Relaxed structures from a DFT study of these cases:
- an O vacancy with added NH near the interface of amorphous HfO2 on amorphous In3GaZn2O8
- an O vacancy near the interface of amorphous HfO2 on amorphous In3GaZn2O8

They can include metastable forms and reference structures, such as a clean host or a free molecule. Learned potentials proposed many of the starting structures, and made any amorphous part.

A periodic cell (Ga10HHf40In30NO159Zn20), relaxed in r2SCAN:
261
Lattice="11 0 0 0 11 0 0 0 26.6804" pbc="T T T"
O 4.343 5.736 0.328
In 1.721 9.249 0.265
O 5.061 0.009 0.514
Ga 0.836 4.083 0.744
O 3.471 8.259 0.725
O 10.503 5.392 0.912
In 9.621 1.836 0.954
Zn 5.062 1.876 1.082
O 0.398 7.785 1.128
O 6.999 5.298 1.429
Zn 6.899 7.387 1.423
O 7.409 9.655 1.478
O 8.846 7.34 1.58
In 9.606 9.388 1.793
O 0.577 2.614 1.914
O 0.694 10.214 1.901
In 1.873 0.955 1.988
O 1.937 5.053 1.983
In 4.859 9.507 1.96
In 3.653 6.505 2.11
Zn 7.213 0.42 2.276
In 8.877 5.264 2.342
O 3.564 2.161 2.415
Ga 0.727 6.455 2.408
O 9.226 0.406 2.478
O 6.42 2.276 2.509
Zn 5.919 4.12 2.462
O 9.135 3.199 2.764
O 5.381 7.608 2.758
O 3.123 10.411 2.932
Zn 3.021 3.798 3.297
O 2.11 7.34 3.295
O 4.593 5.022 3.471
O 5.78 10.712 3.539
O 10.5 5.922 3.667
In 1.528 9.25 3.703
Zn 4.239 0.86 3.827
O 10.255 9.089 3.886
Zn 7.739 2.442 3.972
In 10.986 3.39 3.985
O 7.879 5.628 4.239
O 0.682 1.279 4.253
In 9.936 0.128 4.513
In 5.763 6.588 4.664
In 9.231 7.379 4.674
O 1.85 3.946 4.791
O 7.999 0.7 4.947
O 7.276 8.106 4.873
In 6.633 9.954 5.325
O 3.489 1.358 5.477
O 9.781 3.666 5.639
O 7.038 3.109 5.68
O 3.832 6.927 5.671
O 1.84 9.31 5.757
Ga 8.075 4.662 5.86
In 1.53 1.176 6.219
In 2.605 5.278 6.21
O 4.735 9.727 6.329
O 6.306 5.526 6.37
O 10.652 0.053 6.514
Ga 3.349 8.483 6.522
O 9.887 7.954 6.553
Ga 4.247 0.432 6.894
Zn 5.487 3.608 6.878
In 7.618 1.444 6.964
Zn 0.311 9.184 6.976
O 7.45 10.37 7.21
O 5.554 1.589 7.412
O 8.812 5.333 7.448
O 3.811 4.254 7.506
O 1.004 5.559 7.452
In 10.575 4 7.66
O 2.721 0.319 7.89
O 0.845 2.276 7.906
Ga 9.133 7.073 7.941
O 9.07 2.344 8.083
Zn 6.348 6.083 8.18
O 2.841 8.111 8.26
In 10.308 0.594 8.557
O 6.322 4.098 8.807
O 7.526 7.578 8.751
O 0.492 9.777 8.854
Zn 1.465 6.745 8.956
In 7.02 9.703 9.106
Zn 2.125 1.952 9.335
O 10.414 7.046 9.276
Zn 5.408 1.332 9.421
In 2.633 9.813 9.515
In 4.296 4.481 9.565
O 4.96 10.4 9.606
O 7.275 1.208 9.706
In 8.018 3.384 9.745
O 9.05 10.048 9.732
O 10.057 4.263 9.786
O 5.264 6.449 9.828
O 3.974 2.457 9.879
O 2.632 5.677 10.224
Ga 10.51 8.819 10.254
O 10.437 1.214 10.511
O 2.302 0.47 10.729
O 1.339 8.044 10.707
Ga 9.81 5.931 10.767
In 7.006 7.084 11.002
O 8.021 5.29 11.144
In 3.748 7.218 11.105
O 1.643 2.981 11.175
O 6.642 9.116 11.18
In 8.534 0.589 11.253
O 9.169 7.685 11.328
In 10.603 3.049 11.58
O 3.542 9.178 11.611
Ga 5.146 10.156 11.576
O 8.504 2.719 11.745
Zn 0.759 0.4 11.848
In 3.523 1.933 11.918
O 4.021 4.106 12.066
In 2.013 4.814 12.098
O 10.803 9.711 12.079
O 10.867 5.266 12.176
O 5.42 0.929 12.255
O 5.384 6.781 12.541
In 1.343 8.37 12.791
Zn 8.069 4.269 12.9
O 10.803 1.521 13.149
H 6.062 3.071 13.116
In 9.128 8.816 13.098
O 8.073 10.727 13.051
Ga 5.007 5.101 13.244
O 2.563 6.605 13.204
O 2.584 1.002 13.562
N 6.361 3.875 13.665
O 5.206 9.867 13.68
O 10.708 7.531 13.887
O 1.223 3.937 13.956
Zn 5.864 8.055 13.986
O 7.719 7.71 14.06
Hf 6.362 0.415 14.249
Zn 3.37 10.386 14.336
O 9.216 4.634 14.408
Hf 10.994 5.616 14.383
Zn 9.761 0.723 14.667
Hf 1.163 2.044 14.691
O 2.239 8.782 14.685
O 4.354 5.326 14.995
O 5.17 1.902 15.114
Hf 3.143 7 15.347
O 8.079 0.416 15.421
O 0.468 10.951 15.383
Zn 8.315 6.735 15.553
O 10.402 2.434 15.656
O 4.898 7.991 15.675
Hf 5.806 3.882 15.77
O 1.502 5.915 15.846
O 2.438 2.372 16.235
O 5.855 10.759 16.199
O 6.982 5.428 16.327
O 10.012 5.972 16.266
O 3.105 10.72 16.292
O 7.474 2.795 16.396
Hf 9.237 3.881 16.417
Hf 1.351 9.746 16.667
Hf 4.332 1.192 16.869
O 7.642 7.934 17.046
Hf 5.814 8.935 17.212
Hf 7.789 0.919 17.339
O 4.65 3.384 17.335
O 2.51 7.834 17.297
O 10.803 8.297 17.38
O 0.129 4.109 17.59
Hf 0.652 6.427 17.666
O 9.482 10.682 17.674
Hf 2.008 3.314 17.917
O 8.623 4.652 18.212
O 5.942 1.269 18.335
O 9.235 2.074 18.269
Hf 7.082 6.02 18.317
Hf 9.042 8.806 18.34
O 5.3 7.384 18.424
O 4.488 9.906 18.53
O 7.227 10.018 18.534
O 1.288 10.674 18.478
O 3.354 1.885 18.689
O 2.184 5.182 18.723
O 0.883 2.137 19.131
Hf 10.481 0.562 19.243
O 5.972 4.817 19.305
Hf 5.236 3.002 19.442
Hf 10.047 3.676 19.432
Hf 3.59 8.146 19.354
O 10.675 5.874 19.504
O 8.332 7.181 19.485
O 1.477 7.717 19.738
O 10.005 9.475 20.009
Hf 5.904 10.702 20.048
Hf 2.499 0.667 20.096
O 6.822 2.453 20.512
Hf 1.522 5.778 20.644
O 4.517 1.037 20.736
O 9.822 1.942 20.72
O 8.713 4.501 20.732
O 3.618 6.587 20.657
O 2.719 9.699 20.733
O 5.093 9.043 20.921
O 0.636 0.178 21.014
O 0.484 3.993 21.04
O 4.28 3.696 21.133
Hf 9.289 6.348 21.136
Hf 0.701 9.069 21.197
O 7.342 10.675 21.392
O 2.296 1.925 21.718
O 0.096 6.979 21.886
Hf 7.492 3.487 22.003
Hf 0.315 2.145 22.088
O 8.031 7.617 22.093
Hf 4.393 5.496 22.211
O 6.407 5.206 22.377
O 2.256 5.635 22.539
Hf 4.149 2.15 22.649
Hf 3.907 9.131 22.589
Hf 8.209 9.531 22.668
O 1.962 8.559 22.825
O 10.223 9.401 22.804
O 4.188 0.031 23.116
O 8.851 5.363 23.085
O 6.187 2.362 23.258
O 8.898 2.61 23.286
O 4.801 7.364 23.278
O 4.033 4.055 23.621
O 0.604 0.672 23.731
O 0.437 3.252 23.818
Hf 7.256 6.59 23.801
Hf 1.348 6.865 23.829
O 7.269 8.651 24.265
O 8.613 10.921 24.26
Hf 9.724 4.204 24.545
O 3.213 1.839 24.559
Hf 7.521 1.706 24.685
Hf 10.506 10.249 24.697
O 6.13 0.188 24.923
O 10.928 5.907 24.907
O 3.743 9.196 24.86
O 5.756 5.787 24.999
O 2.8 6.3 25.055
O 0.581 8.501 25.244
Hf 4.122 0.118 25.261
Hf 1.174 1.893 25.274
O 8.048 3.509 25.501
O 8.399 6.27 25.493
Hf 3.865 4.308 25.593
Hf 4.484 7.377 25.592
Hf 7.278 9.891 26.079
O 10.839 0.569 26.207
O 10.602 3.124 26.201
O 9.285 9.15 26.221
O 5.299 3.138 26.345
O 2.173 3.507 26.286
Zn 6.761 4.686 26.306
Hf 10.026 7.112 26.356
O 2.381 0.31 26.508
O 7.924 0.962 26.646
O 6.04 8.287 26.558

A periodic cell (Ga10HHf40In30NO159Zn20), relaxed in r2SCAN:
261
Lattice="11 0 0 0 11 0 0 0 26.6804" pbc="T T T"
O 4.34 5.741 0.325
In 1.726 9.251 0.265
O 5.072 0.008 0.512
Ga 0.837 4.086 0.746
O 3.475 8.26 0.724
O 10.502 5.391 0.904
In 9.623 1.836 0.958
Zn 5.068 1.874 1.086
O 0.405 7.782 1.125
O 7.004 5.298 1.427
Zn 6.901 7.384 1.423
O 7.411 9.656 1.48
O 8.849 7.338 1.574
In 9.606 9.385 1.793
O 0.582 2.615 1.914
O 0.693 10.213 1.896
In 1.874 0.954 1.99
O 1.939 5.055 1.98
In 4.864 9.505 1.958
In 3.657 6.505 2.111
Zn 7.215 0.418 2.286
In 8.882 5.259 2.34
O 3.568 2.156 2.417
Ga 0.731 6.456 2.409
O 9.227 0.402 2.477
O 6.425 2.272 2.514
Zn 5.929 4.116 2.461
O 9.138 3.192 2.759
O 5.385 7.606 2.757
O 3.125 10.408 2.923
Zn 3.028 3.798 3.289
O 2.113 7.342 3.294
O 4.599 5.018 3.464
O 5.779 10.707 3.54
O 10.502 5.919 3.662
In 1.527 9.251 3.695
Zn 4.239 0.854 3.829
O 10.256 9.079 3.882
Zn 7.747 2.438 3.979
In 10.995 3.376 3.982
O 0.688 1.26 4.245
O 7.883 5.614 4.237
In 9.933 0.119 4.507
In 5.769 6.579 4.662
In 9.234 7.368 4.673
O 1.857 3.943 4.78
O 7.999 0.691 4.95
O 7.282 8.098 4.862
In 6.636 9.944 5.321
O 3.486 1.327 5.484
O 9.783 3.645 5.627
O 7.041 3.095 5.688
O 3.831 6.914 5.653
O 1.847 9.323 5.746
Ga 8.079 4.647 5.86
In 1.533 1.12 6.213
In 2.608 5.265 6.208
O 4.742 9.703 6.325
O 6.316 5.519 6.368
O 10.651 0.018 6.499
Ga 3.348 8.468 6.504
O 9.902 7.919 6.554
Ga 4.247 0.401 6.901
Zn 5.49 3.593 6.885
In 7.616 1.426 6.976
Zn 0.324 9.152 6.973
O 7.455 10.346 7.208
O 5.552 1.567 7.398
O 8.824 5.295 7.45
O 1.005 5.529 7.449
O 3.822 4.258 7.507
In 10.585 3.965 7.651
O 2.725 0.279 7.907
O 0.854 2.238 7.893
Ga 9.157 7.029 7.943
O 9.086 2.325 8.072
Zn 6.345 6.059 8.182
O 2.817 8.088 8.229
In 10.307 0.569 8.531
O 7.546 7.529 8.746
O 6.325 4.083 8.806
O 0.487 9.76 8.845
Zn 1.478 6.714 8.957
In 7.022 9.626 9.084
Zn 2.139 1.899 9.314
O 10.431 7.013 9.287
Zn 5.421 1.289 9.405
In 2.631 9.754 9.531
In 4.296 4.467 9.571
O 4.98 10.352 9.582
O 7.288 1.222 9.67
In 8.024 3.375 9.749
O 9.043 10.017 9.715
O 3.981 2.425 9.825
O 10.069 4.238 9.783
O 5.267 6.434 9.837
O 2.631 5.675 10.233
Ga 10.507 8.788 10.239
O 10.455 1.187 10.484
O 1.355 8.077 10.698
O 2.337 0.425 10.76
Ga 9.805 5.887 10.784
In 7.012 7.017 11.019
In 8.533 0.564 11.202
O 1.671 2.955 11.167
O 8.023 5.221 11.174
In 3.781 7.157 11.187
O 6.655 9.057 11.172
O 9.166 7.641 11.323
Ga 5.171 10.114 11.545
In 10.631 3.024 11.566
O 3.586 9.135 11.646
O 8.558 2.664 11.735
Zn 0.742 0.358 11.783
In 3.577 1.935 11.861
O 4.053 4.108 12.002
In 2.038 4.787 12.108
O 10.776 9.69 12.065
O 5.441 0.875 12.189
O 10.892 5.236 12.175
O 5.425 6.693 12.575
In 1.33 8.357 12.785
Zn 7.969 4.086 12.952
O 8.056 10.713 12.999
O 10.898 1.477 13.141
In 9.114 8.795 13.078
Ga 5.128 4.944 13.24
O 2.567 6.604 13.18
O 2.811 1.154 13.677
O 5.29 9.891 13.727
N 6.356 3.71 13.821
O 10.699 7.51 13.872
O 1.249 3.934 13.971
Zn 5.864 8.023 13.98
O 7.725 7.726 14.083
Hf 6.429 0.471 14.158
Zn 3.421 10.357 14.341
O 9.226 4.574 14.403
Hf 10.975 5.59 14.368
H 4.085 1.829 14.516
O 2.26 8.786 14.648
Zn 9.823 0.694 14.666
Hf 1.184 2.047 14.705
O 4.327 5.316 14.976
O 4.912 1.805 15.077
Hf 3.15 6.981 15.311
O 8.122 0.425 15.363
O 0.526 10.945 15.365
Zn 8.323 6.74 15.558
O 10.419 2.418 15.656
O 4.892 8.011 15.671
Hf 5.825 3.958 15.766
O 1.492 5.932 15.825
O 5.948 10.878 16.238
O 2.419 2.321 16.289
O 10 5.954 16.258
O 3.14 10.672 16.296
O 7.434 2.761 16.392
Hf 9.229 3.85 16.411
O 6.964 5.481 16.355
Hf 1.372 9.735 16.682
Hf 4.324 1.114 17.022
O 7.642 7.961 17.041
Hf 5.822 8.973 17.187
Hf 7.779 0.898 17.306
O 4.669 3.28 17.337
O 2.506 7.845 17.289
O 10.803 8.297 17.371
O 0.125 4.106 17.585
Hf 0.648 6.425 17.645
O 9.487 10.69 17.653
Hf 1.998 3.308 17.938
O 8.605 4.654 18.197
O 9.234 2.083 18.25
Hf 7.083 6.049 18.33
Hf 9.046 8.818 18.336
O 5.975 1.267 18.417
O 5.313 7.458 18.427
O 4.486 9.992 18.497
O 7.236 10.019 18.548
O 1.291 10.685 18.48
O 2.179 5.189 18.715
O 3.342 1.889 18.752
Hf 10.474 0.576 19.236
O 0.874 2.146 19.152
O 5.928 4.859 19.277
Hf 10.028 3.685 19.426
Hf 3.591 8.183 19.357
Hf 5.243 3.028 19.45
O 10.673 5.886 19.493
O 8.343 7.201 19.489
O 1.479 7.736 19.742
O 10.005 9.496 20.004
Hf 2.488 0.681 20.148
Hf 5.92 10.729 20.062
O 6.821 2.512 20.539
Hf 1.519 5.793 20.631
O 3.621 6.611 20.638
O 9.805 1.956 20.713
O 8.695 4.525 20.715
O 2.713 9.713 20.741
O 4.52 1.047 20.771
O 5.077 9.063 20.899
O 0.62 0.194 21.025
O 0.464 4.012 21.043
O 4.261 3.714 21.13
Hf 9.294 6.358 21.134
Hf 0.693 9.08 21.2
O 7.344 10.695 21.416
O 2.284 1.943 21.751
O 0.097 6.992 21.882
Hf 7.51 3.517 22.032
Hf 0.29 2.166 22.096
O 8.037 7.622 22.097
Hf 4.388 5.511 22.199
O 6.402 5.224 22.377
O 2.259 5.653 22.524
Hf 3.906 9.141 22.593
Hf 4.155 2.168 22.656
Hf 8.213 9.535 22.677
O 1.963 8.574 22.827
O 10.226 9.405 22.808
O 4.181 0.04 23.126
O 8.843 5.35 23.078
O 6.197 2.381 23.271
O 8.926 2.608 23.292
O 4.803 7.377 23.271
O 4.038 4.074 23.618
O 0.598 0.685 23.734
O 0.446 3.269 23.825
Hf 7.256 6.595 23.804
Hf 1.352 6.874 23.826
O 7.27 8.655 24.269
O 8.619 10.921 24.264
O 3.225 1.857 24.57
Hf 9.731 4.214 24.556
Hf 7.532 1.706 24.686
Hf 10.512 10.256 24.703
O 6.135 0.194 24.92
O 10.932 5.917 24.902
O 3.746 9.202 24.863
O 5.761 5.797 25.001
O 2.803 6.306 25.047
O 0.586 8.508 25.244
Hf 4.127 0.126 25.263
Hf 1.178 1.901 25.275
O 8.046 3.514 25.494
O 8.409 6.268 25.485
Hf 3.864 4.311 25.592
Hf 4.486 7.383 25.594
Hf 7.277 9.897 26.084
O 10.846 0.573 26.212
O 10.601 3.124 26.202
O 9.286 9.153 26.222
O 2.171 3.517 26.286
Zn 6.757 4.685 26.306
O 5.296 3.147 26.356
Hf 10.03 7.117 26.356
O 2.385 0.314 26.508
O 7.928 0.966 26.646
O 6.042 8.289 26.56

A periodic cell (Ga10HHf40In30NO159Zn20, charge +1, net moment 1 μB), relaxed in r2SCAN:
261
Lattice="11 0 0 0 11 0 0 0 26.6804" pbc="T T T"
O 4.339 5.742 0.33
In 1.725 9.252 0.271
O 5.078 0.003 0.512
Ga 0.835 4.085 0.748
O 3.475 8.259 0.727
O 10.502 5.391 0.902
In 9.624 1.833 0.957
Zn 5.069 1.87 1.083
O 0.406 7.781 1.127
O 7.002 5.296 1.426
Zn 6.903 7.383 1.426
O 7.414 9.655 1.483
O 8.851 7.337 1.576
In 9.61 9.384 1.794
O 0.581 2.613 1.913
O 0.696 10.21 1.904
In 1.874 0.953 1.993
O 1.939 5.052 1.983
In 4.864 9.502 1.961
In 3.658 6.503 2.117
Zn 7.217 0.413 2.288
In 8.882 5.258 2.334
O 3.569 2.155 2.412
Ga 0.733 6.455 2.41
O 9.23 0.401 2.476
O 6.422 2.267 2.511
Zn 5.926 4.112 2.457
O 9.139 3.192 2.756
O 5.387 7.605 2.76
O 3.127 10.406 2.927
Zn 3.026 3.795 3.285
O 2.114 7.336 3.302
O 4.599 5.014 3.467
O 5.781 10.703 3.543
O 10.506 5.909 3.662
In 1.537 9.247 3.703
Zn 4.245 0.858 3.821
O 10.263 9.076 3.887
Zn 7.751 2.432 3.964
In 10.993 3.381 3.974
O 0.69 1.264 4.244
O 7.889 5.613 4.234
In 9.943 0.117 4.503
In 5.776 6.572 4.658
In 9.24 7.365 4.668
O 1.857 3.926 4.783
O 8.005 0.683 4.938
O 7.287 8.088 4.877
In 6.64 9.937 5.317
O 3.492 1.329 5.478
O 9.789 3.644 5.631
O 7.049 3.091 5.672
O 3.842 6.904 5.664
O 1.861 9.306 5.758
Ga 8.087 4.643 5.852
In 1.538 1.146 6.207
In 2.61 5.259 6.193
O 4.752 9.698 6.339
O 6.318 5.504 6.361
O 10.665 0.02 6.5
Ga 3.362 8.457 6.515
O 9.91 7.915 6.553
Zn 5.493 3.587 6.85
Ga 4.253 0.402 6.888
In 7.627 1.425 6.947
Zn 0.327 9.153 6.964
O 7.468 10.348 7.201
O 5.564 1.564 7.391
O 3.818 4.225 7.483
O 8.822 5.291 7.454
O 1.018 5.521 7.455
In 10.587 3.963 7.647
O 2.736 0.3 7.907
O 0.853 2.239 7.901
Ga 9.162 7.027 7.937
O 9.085 2.312 8.07
Zn 6.37 6.05 8.168
O 2.853 8.078 8.254
In 10.312 0.561 8.529
O 7.551 7.529 8.747
O 6.333 4.073 8.794
O 0.501 9.749 8.851
Zn 1.489 6.703 8.952
In 7.027 9.633 9.071
Zn 2.153 1.913 9.307
O 10.437 7.004 9.284
Zn 5.427 1.302 9.383
In 4.31 4.464 9.526
In 2.643 9.776 9.51
O 4.983 10.37 9.589
O 7.287 1.212 9.695
In 8.029 3.35 9.733
O 9.051 10.005 9.711
O 10.067 4.219 9.784
O 5.273 6.427 9.823
O 3.996 2.436 9.851
O 2.656 5.634 10.235
Ga 10.513 8.773 10.228
O 10.443 1.172 10.489
O 1.384 8.028 10.691
O 2.332 0.43 10.757
Ga 9.811 5.874 10.771
In 7.013 7.025 10.996
In 3.757 7.195 11.107
In 8.531 0.533 11.211
O 1.677 2.949 11.166
O 8.019 5.218 11.155
O 6.665 9.069 11.16
O 9.164 7.623 11.318
Ga 5.179 10.12 11.537
In 10.638 3.004 11.56
O 3.581 9.157 11.632
O 8.55 2.646 11.748
Zn 0.735 0.335 11.774
In 3.566 1.908 11.865
O 10.791 9.656 12.048
O 4.058 4.049 12.116
In 2.042 4.775 12.109
O 5.464 0.877 12.239
O 10.884 5.216 12.173
O 5.394 6.753 12.546
In 1.342 8.325 12.773
Zn 8.039 4.117 12.887
O 8.074 10.676 13.02
O 10.908 1.457 13.141
In 9.129 8.759 13.077
O 2.587 6.58 13.185
Ga 5.001 5.089 13.274
O 2.842 1.149 13.699
O 5.268 9.845 13.718
N 6.409 3.977 13.811
O 10.71 7.487 13.866
O 1.241 3.92 13.97
Zn 5.867 8.008 13.998
O 7.726 7.7 14.083
Hf 6.432 0.38 14.17
Zn 3.405 10.343 14.337
O 9.195 4.564 14.398
Hf 10.969 5.569 14.368
H 4.156 1.86 14.487
O 2.248 8.781 14.639
Zn 9.824 0.686 14.676
Hf 1.191 2.034 14.704
O 5.002 1.896 15.023
O 4.306 5.318 15.025
Hf 3.119 7.01 15.345
O 8.12 0.419 15.382
O 0.526 10.945 15.371
Zn 8.326 6.754 15.584
O 10.425 2.419 15.65
O 4.887 8.001 15.682
O 1.477 5.92 15.825
Hf 5.782 3.973 15.863
O 9.989 5.939 16.246
O 5.91 10.869 16.213
O 2.444 2.323 16.279
O 3.134 10.672 16.291
O 7.406 2.779 16.366
Hf 9.228 3.84 16.416
O 6.92 5.5 16.36
Hf 1.355 9.737 16.702
Hf 4.304 1.12 17.001
O 7.635 7.962 17.053
Hf 5.808 8.97 17.201
Hf 7.773 0.904 17.315
O 2.481 7.849 17.272
O 4.632 3.32 17.35
O 10.787 8.294 17.37
O 0.119 4.109 17.581
Hf 0.637 6.421 17.649
O 9.482 10.701 17.662
Hf 1.99 3.313 17.933
O 9.219 2.104 18.227
O 8.598 4.67 18.181
Hf 9.041 8.829 18.348
O 5.956 1.282 18.39
Hf 7.083 6.063 18.352
O 5.309 7.46 18.441
O 4.479 9.996 18.494
O 7.225 10.039 18.533
O 1.282 10.691 18.482
O 3.34 1.877 18.732
O 2.172 5.188 18.711
O 0.871 2.154 19.147
Hf 10.469 0.587 19.243
O 5.926 4.848 19.261
Hf 10.021 3.7 19.429
Hf 3.597 8.192 19.396
Hf 5.236 3.023 19.479
O 10.667 5.891 19.489
O 8.339 7.214 19.502
O 1.486 7.743 19.745
O 10.004 9.507 20.004
Hf 5.907 10.735 20.062
Hf 2.481 0.693 20.154
O 6.821 2.504 20.536
Hf 1.518 5.798 20.637
O 3.622 6.604 20.645
O 9.796 1.968 20.701
O 8.673 4.537 20.698
O 4.514 1.058 20.766
O 2.705 9.729 20.75
O 5.061 9.066 20.894
O 0.611 0.204 21.025
O 0.449 4.021 21.042
O 4.26 3.719 21.14
Hf 9.292 6.36 21.149
Hf 0.689 9.086 21.209
O 7.335 10.683 21.406
O 2.276 1.954 21.752
O 0.099 6.997 21.878
Hf 7.511 3.519 22.035
Hf 0.278 2.17 22.104
O 8.036 7.623 22.103
Hf 4.386 5.518 22.223
O 6.4 5.223 22.381
O 2.253 5.654 22.528
Hf 3.899 9.148 22.611
Hf 4.149 2.173 22.67
Hf 8.208 9.537 22.681
O 1.96 8.578 22.831
O 10.223 9.404 22.806
O 4.18 0.047 23.126
O 8.844 5.346 23.07
O 6.196 2.382 23.264
O 8.932 2.609 23.283
O 4.801 7.383 23.27
O 4.034 4.074 23.627
O 0.592 0.689 23.733
O 0.448 3.274 23.826
Hf 7.255 6.596 23.811
Hf 1.352 6.876 23.835
O 7.267 8.655 24.271
O 8.62 10.923 24.261
O 3.222 1.857 24.574
Hf 9.732 4.216 24.559
Hf 7.531 1.704 24.685
Hf 10.51 10.255 24.706
O 6.134 0.196 24.919
O 10.931 5.918 24.902
O 3.748 9.205 24.862
O 5.757 5.801 25.002
O 2.805 6.308 25.049
O 0.586 8.508 25.247
Hf 4.127 0.129 25.27
Hf 1.176 1.9 25.277
O 8.041 3.517 25.483
O 8.413 6.263 25.482
Hf 3.86 4.312 25.603
Hf 4.486 7.385 25.603
Hf 7.275 9.899 26.088
O 10.848 0.568 26.214
O 10.596 3.121 26.201
O 9.285 9.153 26.221
O 2.167 3.516 26.288
Zn 6.755 4.682 26.306
O 5.295 3.147 26.357
Hf 10.03 7.118 26.358
O 2.387 0.314 26.512
O 7.929 0.967 26.642
O 6.044 8.289 26.564
